Relaxed surfaces of GdB2Fe3 (P6/mmm)

Miller indices refer to the conventional cell with roughly a = 5.1 Å, c = 3.0 Å. A slab's termination, or an adsorbate's site, needn't be the most stable one. Unless it was free, the lattice is the bulk crystal's, which may come from another functional.

A (10-11) slab (20 B, 30 Fe and 10 Gd atoms, net moment 15.6 μB), relaxed in r2SCAN:
60
Lattice="5.9451 0 0 1.7403 9.0726 0 0 0 28.2903" pbc="T T F"
Fe 4.418 1.996 8.007
B 6.168 2.966 8.255
B 4.413 7.477 8.339
Gd 2.146 8.924 8.433
Gd 3.988 4.838 8.464
Fe 2.035 2.421 9.131
Fe 3.299 0.091 9.15
Fe 1.075 4.594 9.288
Fe 6.035 6.924 9.281
B 1.995 6.389 9.657
B 3.852 1.866 9.953
Fe 5.699 2.643 10.187
Fe 3.746 7.237 10.274
B 5.583 8.088 10.871
B 1.541 3.478 10.98
Fe 2.54 5.301 11.387
Fe 1.577 7.578 11.396
Fe 4.744 0.792 11.527
Gd 1.724 0.778 11.56
Fe 3.631 3.115 11.553
Gd 5.481 5.315 11.596
B 5.714 2.633 12.324
B 3.481 7.136 12.406
Fe 1.606 3.516 13.049
Fe 5.461 8.022 12.968
B 3.461 4.426 13.228
B 7.401 8.864 13.185
Fe 0.508 1.613 14.145
Gd 3.481 1.613 14.145
Fe 5.368 3.872 14.102
Gd 1.378 6.149 14.145
Fe 4.351 6.149 14.145
Fe 3.334 8.426 14.188
B 1.3 3.434 15.105
B 5.24 7.873 15.062
Fe 7.095 8.783 15.241
Fe 3.241 4.277 15.322
B 5.22 5.163 15.884
B 1.247 0.593 15.967
Fe 3.33 0.111 16.737
Gd 5.238 2.448 16.73
Gd 3.221 6.984 16.695
Fe 2.217 2.434 16.764
Fe 1.179 4.72 16.894
Fe 6.161 6.998 16.904
B 7.161 8.821 17.31
B 3.119 4.211 17.419
Fe 4.956 5.062 18.017
Fe 1.262 0.583 18.103
B 3.109 1.361 18.338
B 6.706 5.909 18.633
Fe 2.667 5.375 19.009
Fe 1.681 7.705 19.002
Fe 3.662 3.136 19.14
Fe 4.927 0.806 19.159
Gd 4.713 7.461 19.827
Gd 6.556 3.375 19.857
B 0.793 0.26 20.036
B 4.289 4.822 19.951
Fe 2.543 1.23 20.283
